Relaxed structures from a DFT study of interstitial F at the coincidence interface of Al3Sc(111) with O-terminated α-quartz SiO2(0001)

They can include metastable forms and reference structures, such as a clean host or a free molecule. Learned potentials proposed many of the starting structures, and made any amorphous part.

A periodic cell (Al60FO48Sc20Si20), relaxed in r2SCAN with the first 24 atoms held:
149
Lattice="8.6688 5.0049 0 -8.6688 5.0049 0 -0.9895 0.6145 26.0755" pbc="T T T"
Si -1.861 3.516 21.544
Si -6.321 6.066 21.567
Si 2.376 6.011 21.687
Si -1.43 8.113 21.749
O 2.099 2.583 21.96
O -2.145 4.993 22.058
O 1.904 7.372 22.425
O -1.345 9.436 22.685
O -1.459 2.54 22.798
O 2.559 5.065 23.048
O -6.461 5.19 22.994
O -0.917 7.055 22.97
Al 2.22 3.282 23.623
Al -2.137 5.674 23.707
Al 2.312 8.431 23.849
Sc 6.624 5.895 24.072
Al -0.446 3.307 24.202
Sc 0.767 5.935 24.161
Al -0.732 8.459 24.285
Al -3.807 3.241 24.42
Al 3.835 5.717 24.376
Sc -4.898 5.806 24.434
Al -7.719 5.936 24.428
Al -3.647 8.241 24.405
Sc -1.05 3.619 0.394
Al 3.346 6.051 0.428
Sc 1.845 8.509 0.444
Al 0.371 1.089 0.513
Al 1.869 3.615 0.496
Al 0.394 6.063 0.503
Al -1.084 8.593 0.479
Al -3.933 3.573 0.648
Al -5.39 6.042 0.579
Al 6.209 6.045 0.575
Al -2.506 6.094 0.617
Sc 4.71 3.53 0.662
Al -1.019 1.921 2.865
Sc 1.865 1.918 2.886
Al -5.378 4.399 2.906
Al -2.458 4.391 2.905
Al 0.406 4.412 2.868
Al 3.281 4.421 2.904
Al 6.2 4.415 2.939
Al -3.915 6.894 2.945
Sc -1.022 6.931 2.882
Al 1.861 6.907 2.871
Sc 4.744 6.891 2.916
Al 0.421 9.426 2.871
Al -6.79 5.264 5.247
Al 0.443 7.767 5.231
Al -2.441 2.76 5.263
Al 0.435 2.765 5.254
Al 3.327 2.76 5.266
Sc -3.894 5.243 5.275
Al -1.006 5.261 5.254
Sc 1.883 5.27 5.264
Al 4.775 5.257 5.288
Sc 7.665 5.27 5.251
Al -2.449 7.753 5.278
Al 3.336 7.751 5.271
Al 0.424 1.086 7.625
Sc -0.997 3.61 7.627
Al 1.888 3.62 7.621
Al -5.327 6.094 7.602
Al -2.468 6.074 7.648
Al 0.446 6.101 7.617
Al 6.225 6.103 7.639
Al -0.984 8.6 7.587
Sc 1.9 8.597 7.585
Al -3.879 3.591 7.655
Sc 4.777 3.594 7.661
Al 3.347 6.1 7.671
Sc 1.924 2.005 9.923
Al -5.352 4.434 9.924
Al 6.399 4.477 9.931
Al -0.962 1.938 10.007
Al 0.472 4.474 10.031
Al -3.864 6.859 9.983
Sc -0.961 6.912 9.956
Al 1.892 6.92 10.048
Sc 4.805 6.952 10.04
Al 0.476 9.441 9.959
Al -2.357 4.374 10.192
Al 3.378 4.465 10.167
Al -6.99 5.519 12.129
Al 5.191 4.937 12.24
Al -2.402 7.593 12.191
Al 2.429 8.042 12.395
Al 2.094 3.433 12.518
Sc -4.166 4.885 12.479
Al 0.092 6.404 12.64
Sc -0.974 1.872 12.902
F 1.665 5.316 12.858
O -8.491 5.261 13.348
O -3.414 6.585 13.344
O 0.518 3.202 13.423
O -4.756 3.022 13.492
O 5.754 6.179 13.559
O 1.063 7.779 13.667
O 3.174 3.203 13.913
O -0.705 5.508 13.947
Si 4.584 6.905 14.468
Si -4.406 7.209 14.485
Si 0.395 9.073 14.455
Si 0.023 4.252 14.587
O 3.519 5.805 14.97
O -5.061 5.827 15.084
O -1.001 8.567 15.076
O -1.056 3.178 15.22
O -7.402 4.757 15.638
O -3.487 7.867 15.631
O 1.144 4.699 15.657
O -3.47 2.61 15.781
Si 2.51 5.389 16.176
Si -6.07 5.425 16.286
Si -2.077 8.292 16.256
Si -2.105 3.131 16.462
O 6.328 4.669 17.044
O 2.185 6.777 16.962
O -2.257 4.611 17.055
O -5.428 4.257 17.189
O 3.182 4.311 17.181
O -6.308 6.75 17.194
O -1.535 7.149 17.26
O -1.556 2.106 17.577
Si 2.802 7.904 17.944
Si 2.783 3.038 18.103
Si -1.706 5.756 18.062
Si 6.961 5.615 18.182
O -0.265 5.333 18.642
O 4.134 7.327 18.639
O -0.272 10.009 18.576
O 1.511 3.433 19.005
O -4.62 7.723 19.062
O 1.696 8.273 19.055
O -2.782 5.888 19.252
O 5.987 5.676 19.477
Si 0.585 9.237 19.708
Si 0.459 4.395 19.751
Si 4.852 6.733 19.953
Si -3.774 6.817 20.12
O -0.638 3.476 20.475
O -0.378 8.246 20.543
O -7.394 5.392 20.579
O -3.17 2.908 20.809
O 1.184 5.39 20.809
O 3.747 5.985 20.862
O -4.82 5.894 20.952
O -2.875 7.749 21.115

A periodic cell (Al60FO48Sc20Si20), relaxed in r2SCAN with the first 24 atoms held:
149
Lattice="8.6688 5.0049 0 -8.6688 5.0049 0 -0.9895 0.6145 26.0755" pbc="T T T"
Si -1.861 3.516 21.544
Si -6.321 6.066 21.567
Si 2.376 6.011 21.687
Si -1.43 8.113 21.749
O 2.099 2.583 21.96
O -2.145 4.993 22.058
O 1.904 7.372 22.425
O -1.345 9.436 22.685
O -1.459 2.54 22.798
O 2.559 5.065 23.048
O -6.461 5.19 22.994
O -0.917 7.055 22.97
Al 2.22 3.282 23.623
Al -2.137 5.674 23.707
Al 2.312 8.431 23.849
Sc 6.624 5.895 24.072
Al -0.446 3.307 24.202
Sc 0.767 5.935 24.161
Al -0.732 8.459 24.285
Al -3.807 3.241 24.42
Al 3.835 5.717 24.376
Sc -4.898 5.806 24.434
Al -7.719 5.936 24.428
Al -3.647 8.241 24.405
Sc -1.08 3.596 0.39
Al 3.316 6.027 0.423
Sc 1.814 8.485 0.437
Al 0.341 1.064 0.504
Al 1.834 3.592 0.493
Al 0.36 6.041 0.493
Al -1.115 8.57 0.474
Al -3.968 3.543 0.631
Sc 4.671 3.501 0.642
Al -5.415 6.011 0.579
Al 6.177 6.022 0.567
Al -2.537 6.071 0.614
Al -1.075 1.878 2.85
Sc 1.808 1.872 2.872
Al -2.514 4.348 2.888
Al -5.435 4.353 2.889
Al 0.35 4.369 2.851
Al 3.225 4.376 2.887
Al 6.142 4.37 2.916
Sc 4.686 6.848 2.895
Al -3.972 6.853 2.927
Sc -1.077 6.887 2.872
Al 1.803 6.863 2.861
Al 0.366 9.381 2.857
Al -2.523 2.696 5.227
Al 0.354 2.701 5.226
Al 3.241 2.693 5.247
Al -6.869 5.192 5.227
Sc -3.973 5.185 5.249
Al -1.085 5.203 5.231
Sc 1.795 5.2 5.248
Sc 7.586 5.202 5.222
Al 0.366 7.703 5.226
Al 3.246 7.69 5.246
Al 4.689 5.192 5.252
Al -2.53 7.693 5.251
Al 0.328 1.004 7.587
Al -3.979 3.518 7.599
Sc -1.095 3.539 7.569
Al 1.786 3.542 7.623
Sc 4.673 3.51 7.608
Al -5.429 6.009 7.581
Al -2.562 6.004 7.618
Al 0.356 6.019 7.623
Al 3.239 6.012 7.62
Al 6.124 6.016 7.575
Al -1.093 8.529 7.57
Sc 1.801 8.508 7.597
Al -1.103 1.851 9.864
Sc 1.79 1.851 9.908
Al -5.442 4.311 9.921
Al 6.18 4.402 9.937
Sc -1.097 6.851 9.934
Sc 4.686 6.874 9.917
Al -3.981 6.803 9.963
Al 0.307 9.366 9.957
Al -2.458 4.292 10.093
Al 0.354 4.354 10.087
Al 3.22 4.357 10.069
Al 1.767 6.835 10.133
Al -6.943 5.22 12.094
Al -2.536 7.657 12.155
Al 4.911 4.965 12.309
Sc -4.121 4.863 12.417
Al 2.192 2.871 12.466
Sc -0.75 1.812 12.643
Al -0.081 6.666 12.595
Al 2.685 7.663 12.592
F 3.363 5.884 12.911
O -8.4 5.163 13.342
O 5.925 6.171 13.316
O -3.312 6.501 13.37
O 0.662 3.172 13.478
O -4.508 3.136 13.618
O 1.176 7.741 13.721
O 3.316 3.115 13.811
O -0.417 5.491 13.852
Si 5.084 7.051 14.422
Si -4.288 7.157 14.501
Si 0.506 9.046 14.505
Si 0.485 4.398 14.576
O 1.867 5.08 15.042
O -0.888 8.531 15.12
O -2.436 2.866 15.197
O -4.97 5.838 15.163
O 4.262 6.117 15.445
O -3.407 7.918 15.606
O -7.319 4.777 15.673
O -0.118 3.709 15.917
Si 2.899 5.58 16.155
Si -6.006 5.468 16.339
Si -2.009 8.332 16.271
Si -1.573 3.327 16.483
O 2.264 6.863 16.931
O 6.399 4.729 17.015
O -2.248 4.642 17.115
O 3.214 4.376 17.189
O -6.275 6.812 17.204
O -5.365 4.323 17.27
O -1.525 7.203 17.312
O -1.439 2.147 17.57
Si 2.843 7.954 17.976
Si 2.798 3.107 18.107
Si -1.705 5.806 18.102
Si 7.023 5.665 18.166
O 4.168 7.333 18.638
O -0.235 10.009 18.57
O -0.262 5.389 18.681
O 1.516 3.487 18.997
O -4.621 7.784 19.086
O 1.719 8.27 19.082
O -2.79 5.932 19.277
O 6.031 5.715 19.453
Si 0.593 9.231 19.716
Si 0.453 4.418 19.762
Si 4.869 6.732 19.954
Si -3.788 6.857 20.134
O -0.645 3.479 20.462
O -0.386 8.242 20.535
O -7.402 5.388 20.593
O -3.178 2.902 20.834
O 1.167 5.391 20.841
O 3.742 5.979 20.842
O -4.826 5.907 20.944
O -2.89 7.774 21.141

A periodic cell (Al60O48Sc20Si20), relaxed in r2SCAN with the first 24 atoms held:
148
Lattice="8.6688 5.0049 0 -8.6688 5.0049 0 -0.9895 0.6145 26.0755" pbc="T T T"
Si -1.861 3.516 21.544
Si -6.321 6.066 21.567
Si 2.376 6.011 21.687
Si -1.43 8.113 21.749
O 2.099 2.583 21.96
O -2.145 4.993 22.058
O 1.904 7.372 22.425
O -1.345 9.436 22.685
O -1.459 2.54 22.798
O 2.559 5.065 23.048
O -6.461 5.19 22.994
O -0.917 7.055 22.97
Al 2.22 3.282 23.623
Al -2.137 5.674 23.707
Al 2.312 8.431 23.849
Sc 6.624 5.895 24.072
Al -0.446 3.307 24.202
Sc 0.767 5.935 24.161
Al -0.732 8.459 24.285
Al -3.807 3.241 24.42
Al 3.835 5.717 24.376
Sc -4.898 5.806 24.434
Al -7.719 5.936 24.428
Al -3.647 8.241 24.405
Sc -1.074 3.596 0.39
Al 3.321 6.026 0.425
Sc 1.82 8.485 0.44
Al 0.346 1.063 0.507
Al 1.841 3.59 0.494
Al 0.366 6.04 0.494
Al -1.11 8.569 0.475
Al -3.961 3.543 0.635
Sc 4.677 3.501 0.648
Al -5.41 6.01 0.581
Al 6.182 6.022 0.569
Al -2.532 6.069 0.616
Al -1.066 1.877 2.852
Sc 1.818 1.87 2.875
Al -2.505 4.346 2.892
Al -5.423 4.351 2.896
Al 0.361 4.369 2.856
Al 3.234 4.374 2.894
Al 6.152 4.369 2.922
Sc 4.696 6.845 2.904
Al -3.962 6.852 2.934
Sc -1.067 6.886 2.873
Al 1.814 6.863 2.866
Al 0.376 9.38 2.86
Al -2.511 2.693 5.235
Al 0.371 2.699 5.231
Al -6.853 5.19 5.232
Al -1.072 5.202 5.232
Sc 7.601 5.202 5.229
Al 0.383 7.703 5.224
Al 3.256 2.692 5.254
Sc -3.96 5.181 5.263
Sc 1.814 5.201 5.255
Al 4.704 5.19 5.268
Al -2.518 7.69 5.259
Al 3.268 7.684 5.264
Al 0.347 1 7.585
Al -3.966 3.507 7.633
Sc -1.079 3.544 7.57
Al 1.801 3.543 7.624
Sc 4.679 3.507 7.637
Al -5.418 6.006 7.588
Al -2.552 5.998 7.623
Al 0.365 6.021 7.61
Al 6.13 6.018 7.585
Al -1.07 8.52 7.566
Sc 1.816 8.502 7.607
Al 3.261 6.015 7.653
Al -1.076 1.831 9.829
Sc 1.815 1.873 9.901
Al -5.435 4.321 9.933
Al 6.272 4.383 9.869
Sc -1.072 6.824 9.92
Al -3.959 6.775 9.975
Sc 4.698 6.856 10.002
Al 0.358 9.35 9.977
Al -2.425 4.261 10.143
Al 0.378 4.357 10.066
Al 3.242 4.368 10.197
Al 1.775 6.781 10.184
Al -6.965 5.329 12.106
Al -2.517 7.581 12.145
Al 5.196 4.931 12.196
Sc -4.133 4.836 12.438
Al 2.23 2.953 12.468
Al 2.499 7.883 12.489
Sc -0.755 1.903 12.579
Al -0.074 6.69 12.603
O 5.966 6.204 13.321
O 0.641 3.261 13.377
O -8.427 5.279 13.367
O -3.339 6.488 13.375
O -4.647 2.982 13.504
O 1.069 7.823 13.725
O 3.261 3.078 13.894
O -0.506 5.534 13.854
Si 4.991 7.001 14.37
Si 0.385 4.407 14.531
Si -4.312 7.122 14.522
Si 0.426 9.133 14.511
O 1.749 5.074 15.051
O -4.981 5.771 15.146
O -0.975 8.637 15.121
O -2.728 2.917 15.278
O 4.172 5.948 15.264
O -7.361 4.791 15.695
O -3.433 7.846 15.653
O -0.274 3.609 15.777
Si 2.849 5.533 16.111
Si -6.022 5.449 16.335
Si -2.047 8.329 16.292
Si -1.7 3.31 16.46
O 2.309 6.855 16.886
O -2.256 4.655 17.135
O 6.313 4.691 17.083
O 3.175 4.354 17.163
O -6.269 6.799 17.195
O -5.376 4.312 17.271
O -1.478 7.199 17.294
O -1.509 2.123 17.532
Si 2.838 7.937 17.963
Si 2.796 3.09 18.102
Si -1.682 5.815 18.103
Si 6.99 5.657 18.178
O 4.156 7.328 18.648
O -0.251 10.023 18.566
O -0.238 5.376 18.665
O 1.519 3.462 19.004
O 1.686 8.248 19.045
O -4.612 7.784 19.073
O -2.756 5.962 19.287
O 6.036 5.731 19.49
Si 0.585 9.23 19.7
Si 0.46 4.406 19.759
Si 4.864 6.742 19.968
Si -3.782 6.866 20.133
O -0.651 3.478 20.456
O -0.393 8.245 20.529
O -7.385 5.372 20.58
O -3.19 2.921 20.84
O 1.173 5.384 20.837
O -4.824 5.916 20.939
O 3.744 5.979 20.852
O -2.896 7.785 21.149

A slab (Al60FO48Sc20Si20, net moment 1.6 μB), relaxed in r2SCAN with the first 24 atoms held:
149
Lattice="8.6688 5.0049 0 -8.6688 5.0049 0 0 0 38.53" pbc="T T F"
Si -1.861 3.516 15.063
Si -6.321 6.066 15.087
Si 2.376 6.011 15.206
Si -1.43 8.113 15.268
O 2.099 2.583 15.479
O -2.145 4.993 15.578
O 1.904 7.372 15.944
O 7.324 4.431 16.205
O -1.459 2.54 16.318
O -6.461 5.19 16.513
O -0.917 7.055 16.489
O 2.559 5.065 16.567
Al 2.22 3.282 17.142
Al -2.137 5.674 17.226
Al 2.312 8.431 17.369
Sc 6.624 5.895 17.591
Al -0.446 3.307 17.721
Sc 0.767 5.935 17.681
Al -0.732 8.459 17.805
Al 0.95 0.931 17.948
Al -3.807 3.241 17.94
Al 5.022 3.236 17.925
Al 3.835 5.717 17.895
Sc -4.898 5.806 17.953
O -3.624 6.889 6.498
O 5.613 6.522 6.591
O 0.32 4.589 6.687
O 1.13 9.074 6.746
O 3.016 3.185 7.557
O 6.41 5.556 7.609
O 1.834 8.016 7.744
Si -4.37 7.159 7.884
O 1.749 2.62 8.004
Si 0.679 3.916 8.087
Si 5.178 6.473 8.148
Si 0.674 9.011 8.296
O 3.817 5.802 8.624
O -4.994 5.879 8.666
O -0.74 8.432 8.748
O -0.552 3.216 8.881
O -3.351 7.869 8.942
O 1.305 5.027 9.096
O -3.139 2.672 9.157
O -7.523 5.138 9.35
Si 2.667 5.577 9.722
Si -2.022 8.302 9.71
Si -6.056 5.649 9.84
Si -1.786 3.174 9.89
O 2.304 6.988 10.438
O -2.106 4.619 10.539
O 6.356 4.72 10.455
O 2.457 1.958 10.777
O -5.456 4.48 10.8
O 3.226 4.531 10.847
O -1.649 7.219 10.863
O -1.448 2.135 11.102
Si 2.853 8.083 11.474
Si 6.972 5.641 11.628
Si -1.724 5.784 11.573
Si 2.835 3.216 11.694
O 8.357 4.976 12.12
O 4.175 7.496 12.188
O -0.291 5.449 12.253
O 1.541 3.553 12.6
O 1.724 8.306 12.619
O 4.067 2.842 12.694
O -2.841 5.86 12.759
O 5.951 5.703 12.911
Si 0.579 9.247 13.227
Si 0.431 4.46 13.298
Si 4.848 6.761 13.435
Si -3.778 6.827 13.635
O -0.648 3.489 14
O -7.425 5.407 14.133
O -0.359 8.246 14.097
O 3.714 5.998 14.336
O -3.177 2.853 14.414
O 1.112 5.4 14.446
O -4.817 5.903 14.5
O -2.872 7.712 14.687
Sc -2.069 4.224 19.996
Al 2.331 6.655 20.022
Sc 0.825 9.114 20.046
Al -0.65 1.693 20.104
Al 0.844 4.217 20.101
Al 6.563 4.192 20.078
Al -0.627 6.667 20.102
Al 2.266 1.637 20.179
Al -4.955 4.171 20.239
Al -3.532 6.698 20.223
Al 5.188 6.651 20.173
Sc 3.682 4.129 20.252
Al -2.069 2.509 22.465
Sc 0.821 2.509 22.481
Al 3.711 2.481 22.539
Al -6.42 4.992 22.503
Al -3.508 4.984 22.506
Al -0.635 5.008 22.46
Al 2.239 5.012 22.501
Al 5.155 5.01 22.531
Al 8.045 5.013 22.473
Sc -2.064 7.524 22.486
Al 0.813 7.503 22.475
Sc 3.695 7.484 22.51
Al 0.812 0.839 24.844
Al -0.632 3.344 24.848
Sc 6.595 5.846 24.85
Al -0.627 8.349 24.847
Al -3.523 3.339 24.857
Al 2.252 3.341 24.866
Al 5.155 3.337 24.867
Sc -4.968 5.835 24.872
Sc 0.813 5.849 24.851
Al 3.703 5.843 24.876
Al -2.074 5.851 24.858
Al 2.255 8.341 24.864
Al -0.645 1.678 27.206
Al 2.26 1.671 27.223
Al -4.97 4.178 27.238
Sc -2.084 4.178 27.196
Al 0.799 4.194 27.232
Sc 3.694 4.171 27.233
Al 6.594 4.177 27.206
Al -3.524 6.679 27.225
Al -0.636 6.677 27.236
Al 2.247 6.678 27.247
Al 5.143 6.678 27.23
Sc 0.813 9.181 27.218
Sc 0.791 2.479 29.529
Al 3.699 2.527 29.623
Al -2.063 2.559 29.575
Al -6.418 4.967 29.631
Al -3.487 5.017 29.611
Al 5.094 5.032 29.601
Al 8.041 5.02 29.583
Sc 3.72 7.519 29.613
Sc -2.112 7.564 29.574
Al -0.641 5.04 29.669
Al 2.158 5.019 29.694
Al 0.773 7.468 29.721
Al 2.257 3.349 31.822
Sc -4.89 5.867 31.944
Sc 6.565 5.909 31.866
Al 2.144 8.316 31.943
Al -0.582 8.511 31.918
Al 0.878 0.76 31.983
Al 3.581 5.742 31.977
Al 5.09 3.477 32.089
F -3.651 7 33.16

A slab (Al60FO48Sc20Si20, net moment 1.6 μB), relaxed in r2SCAN with the first 24 atoms held:
149
Lattice="8.6688 5.0049 0 -8.6688 5.0049 0 0 0 38.53" pbc="T T F"
Si -1.861 3.516 15.063
Si -6.321 6.066 15.087
Si 2.376 6.011 15.206
Si -1.43 8.113 15.268
O 2.099 2.583 15.479
O -2.145 4.993 15.578
O 1.904 7.372 15.944
O 7.324 4.431 16.205
O -1.459 2.54 16.318
O -6.461 5.19 16.513
O -0.917 7.055 16.489
O 2.559 5.065 16.567
Al 2.22 3.282 17.142
Al -2.137 5.674 17.226
Al 2.312 8.431 17.369
Sc 6.624 5.895 17.591
Al -0.446 3.307 17.721
Sc 0.767 5.935 17.681
Al -0.732 8.459 17.805
Al 0.95 0.931 17.948
Al -3.807 3.241 17.94
Al 5.022 3.236 17.925
Al 3.835 5.717 17.895
Sc -4.898 5.806 17.953
O -3.624 6.889 6.497
O 5.613 6.521 6.591
O 0.319 4.59 6.688
O 1.131 9.073 6.747
O 3.016 3.186 7.556
O 6.41 5.556 7.609
O 1.835 8.016 7.745
Si -4.37 7.159 7.883
O 1.749 2.621 8.003
Si 0.679 3.916 8.087
Si 5.178 6.473 8.148
Si 0.675 9.011 8.297
O 3.818 5.802 8.624
O -4.994 5.879 8.665
O -0.739 8.431 8.749
O -0.551 3.215 8.883
O -3.35 7.869 8.941
O 1.305 5.028 9.096
O -3.139 2.673 9.156
O -7.522 5.138 9.35
Si 2.667 5.578 9.722
Si -2.022 8.302 9.71
Si -6.055 5.65 9.839
Si -1.786 3.174 9.89
O 2.304 6.989 10.437
O -2.106 4.619 10.539
O 6.356 4.719 10.455
O 2.458 1.958 10.776
O -5.456 4.481 10.8
O 3.226 4.532 10.848
O -1.649 7.219 10.862
O -1.449 2.135 11.102
Si 2.853 8.083 11.473
Si 6.972 5.641 11.627
Si -1.724 5.784 11.573
Si 2.835 3.216 11.694
O 8.357 4.976 12.12
O 4.175 7.496 12.188
O -0.291 5.449 12.253
O 1.541 3.552 12.599
O 1.724 8.306 12.619
O 4.067 2.843 12.694
O -2.841 5.86 12.759
O 5.951 5.702 12.911
Si 0.579 9.247 13.227
Si 0.431 4.46 13.298
Si 4.848 6.76 13.435
Si -3.779 6.827 13.635
O -0.648 3.489 14
O -7.425 5.407 14.133
O -0.359 8.246 14.097
O 3.714 5.997 14.337
O -3.177 2.853 14.414
O 1.112 5.4 14.446
O -4.817 5.903 14.5
O -2.872 7.712 14.687
Sc -2.069 4.223 19.995
Al 2.331 6.655 20.022
Sc 0.826 9.114 20.046
Al -0.65 1.692 20.105
Al 0.844 4.216 20.102
Al 6.564 4.192 20.079
Al -0.625 6.667 20.102
Al 2.266 1.637 20.179
Al -4.954 4.17 20.239
Al -3.532 6.697 20.224
Al 5.189 6.651 20.173
Sc 3.683 4.128 20.253
Al -2.068 2.507 22.466
Sc 0.822 2.509 22.483
Al 3.712 2.482 22.541
Al -6.419 4.991 22.504
Al -3.507 4.983 22.505
Al -0.632 5.007 22.459
Al 2.241 5.011 22.503
Al 5.156 5.01 22.532
Al 8.046 5.012 22.475
Sc -2.063 7.524 22.486
Al 0.813 7.502 22.474
Sc 3.696 7.484 22.509
Al 0.814 0.838 24.847
Al -0.626 3.339 24.849
Al -0.624 8.347 24.847
Al -3.522 3.338 24.853
Al 2.253 3.339 24.871
Al 5.155 3.338 24.866
Sc -4.969 5.835 24.874
Al -2.073 5.849 24.853
Sc 0.814 5.846 24.851
Al 3.702 5.84 24.872
Sc 6.598 5.843 24.857
Al 2.254 8.34 24.863
Al -0.631 1.677 27.221
Al 2.264 1.671 27.24
Al -4.971 4.179 27.23
Sc -2.079 4.173 27.179
Al 0.805 4.185 27.245
Sc 3.697 4.173 27.234
Al 6.594 4.178 27.217
Al -3.522 6.677 27.222
Al -0.633 6.671 27.234
Al 2.246 6.67 27.243
Al 5.144 6.676 27.223
Sc 0.813 9.181 27.221
Sc 0.811 2.472 29.583
Al 3.713 2.489 29.622
Al -2.06 2.565 29.564
Al -3.482 5.014 29.559
Al 5.083 5.034 29.627
Al 8.054 5.021 29.602
Sc 3.709 7.515 29.582
Sc -2.109 7.555 29.572
Al -6.4 4.955 29.66
Al -0.628 5.023 29.666
Al 2.186 4.992 29.735
Al 0.76 7.462 29.699
Al 2.415 3.257 31.939
Al 3.574 5.787 31.948
Sc 6.587 5.999 31.886
Al 2.098 8.229 31.922
Al -0.619 8.52 31.939
Al 0.926 0.725 32.017
Al 5.097 3.529 32.004
Sc -4.716 5.68 32.078
F -3.728 5.017 33.489

A slab (Al60FO48Sc20Si20, net moment 1.6 μB), relaxed in r2SCAN with the first 24 atoms held:
149
Lattice="8.6688 5.0049 0 -8.6688 5.0049 0 0 0 38.53" pbc="T T F"
Si -1.861 3.516 15.063
Si -6.321 6.066 15.087
Si 2.376 6.011 15.206
Si -1.43 8.113 15.268
O 2.099 2.583 15.479
O -2.145 4.993 15.578
O 1.904 7.372 15.944
O 7.324 4.431 16.205
O -1.459 2.54 16.318
O -6.461 5.19 16.513
O -0.917 7.055 16.489
O 2.559 5.065 16.567
Al 2.22 3.282 17.142
Al -2.137 5.674 17.226
Al 2.312 8.431 17.369
Sc 6.624 5.895 17.591
Al -0.446 3.307 17.721
Sc 0.767 5.935 17.681
Al -0.732 8.459 17.805
Al 0.95 0.931 17.948
Al -3.807 3.241 17.94
Al 5.022 3.236 17.925
Al 3.835 5.717 17.895
Sc -4.898 5.806 17.953
O -3.624 6.889 6.498
O 5.615 6.52 6.592
O 0.319 4.589 6.687
O 1.13 9.074 6.746
O 3.016 3.186 7.557
O 6.411 5.556 7.611
O 1.835 8.017 7.744
Si -4.37 7.159 7.884
O 1.749 2.621 8.004
Si 0.68 3.916 8.087
Si 5.179 6.472 8.149
Si 0.675 9.011 8.296
O 3.818 5.802 8.624
O -4.994 5.879 8.666
O -0.738 8.43 8.749
O -0.551 3.216 8.883
O -3.35 7.869 8.942
O 1.305 5.028 9.096
O -3.139 2.672 9.157
O -7.522 5.138 9.35
Si 2.667 5.578 9.721
Si -2.021 8.302 9.71
Si -6.056 5.65 9.84
Si -1.785 3.174 9.89
O 2.304 6.989 10.437
O -2.106 4.619 10.54
O 6.357 4.72 10.455
O 2.458 1.958 10.776
O -5.456 4.481 10.801
O 3.226 4.532 10.847
O -1.649 7.219 10.863
O -1.448 2.135 11.102
Si 2.853 8.083 11.473
Si 6.972 5.642 11.628
Si -1.724 5.784 11.573
Si 2.835 3.216 11.694
O 8.357 4.976 12.121
O 4.176 7.497 12.188
O -0.291 5.449 12.253
O 1.542 3.552 12.6
O 1.724 8.306 12.619
O 4.067 2.842 12.693
O -2.841 5.86 12.76
O 5.951 5.702 12.911
Si 0.579 9.247 13.227
Si 0.431 4.46 13.298
Si 4.848 6.761 13.435
Si -3.778 6.827 13.635
O -0.648 3.489 14
O -7.425 5.407 14.133
O -0.359 8.246 14.097
O 3.714 5.997 14.336
O -3.177 2.853 14.414
O 1.112 5.4 14.446
O -4.817 5.903 14.5
O -2.872 7.712 14.687
Sc -2.069 4.222 19.998
Al 2.332 6.656 20.02
Sc 0.825 9.115 20.047
Al -0.65 1.692 20.105
Al 0.844 4.217 20.101
Al 6.563 4.192 20.079
Al -0.626 6.667 20.103
Al 2.265 1.639 20.177
Al -4.955 4.17 20.238
Al -3.532 6.698 20.223
Al 5.188 6.65 20.173
Sc 3.682 4.13 20.253
Al -2.069 2.506 22.468
Sc 0.82 2.51 22.481
Al 3.712 2.481 22.537
Al -6.421 4.992 22.502
Al -3.507 4.983 22.509
Al -0.636 5.007 22.461
Al 2.24 5.012 22.5
Al 5.152 5.01 22.535
Al 8.046 5.012 22.478
Sc -2.065 7.522 22.488
Al 0.811 7.501 22.472
Sc 3.694 7.484 22.508
Sc 0.811 5.847 24.842
Al -0.626 8.347 24.847
Al 0.81 0.845 24.851
Al -3.519 3.34 24.863
Al -0.632 3.342 24.858
Al 2.25 3.34 24.866
Al 5.154 3.338 24.864
Sc -4.97 5.837 24.865
Al -2.074 5.845 24.867
Al 3.703 5.846 24.876
Sc 6.595 5.842 24.855
Al 2.25 8.341 24.859
Al -0.636 1.678 27.221
Al 2.268 1.666 27.216
Al -4.978 4.175 27.209
Sc -2.08 4.159 27.242
Al 0.806 4.183 27.226
Sc 3.7 4.178 27.238
Al 6.593 4.183 27.225
Al -3.52 6.679 27.215
Al -0.633 6.67 27.235
Al 2.233 6.665 27.23
Al 5.144 6.676 27.229
Sc 0.801 9.184 27.227
Sc 0.839 2.467 29.543
Al -3.537 5.044 29.537
Sc 3.688 7.522 29.547
Al 3.705 2.521 29.597
Al -6.44 4.945 29.618
Al 8.019 5.05 29.628
Al -0.576 5.051 29.642
Sc -2.114 7.559 29.582
Al 2.188 5.003 29.701
Al 5.105 5.059 29.655
Al 0.772 7.466 29.704
Al -2.054 2.662 29.812
F -2.104 2.852 31.748
Al 2.362 3.272 31.91
Al 3.559 5.748 31.939
Sc -4.89 5.762 31.872
Al 2.158 8.241 31.935
Al -0.562 8.416 31.942
Al 0.907 0.671 32.014
Al 5.04 3.431 32.041
Sc 6.583 5.87 31.974
